Relaxed crystal structures

ScNi3B2 (P6222), relaxed in r2SCAN:
{"group": "P6_222", "cell": {"a": 4.87, "c": 8.864}, "sites": [["Sc", "3a", 0, 0, 0], ["Ni", "3d", 0.5, 0, 0.5], ["Ni", "6f", 0.5, 0, 0.2031], ["B", "6i", 0.385, 0.77, 0]]}

V2Ni3Si (R-3m), relaxed in r2SCAN:
{"group": "R-3m", "cell": {"a": 4.691, "c": 11.092}, "sites": [["V", "6c", 0, 0, 0.3772], ["Ni", "9d", 0.5, 0, 0.5], ["Si", "3a", 0, 0, 0]]}
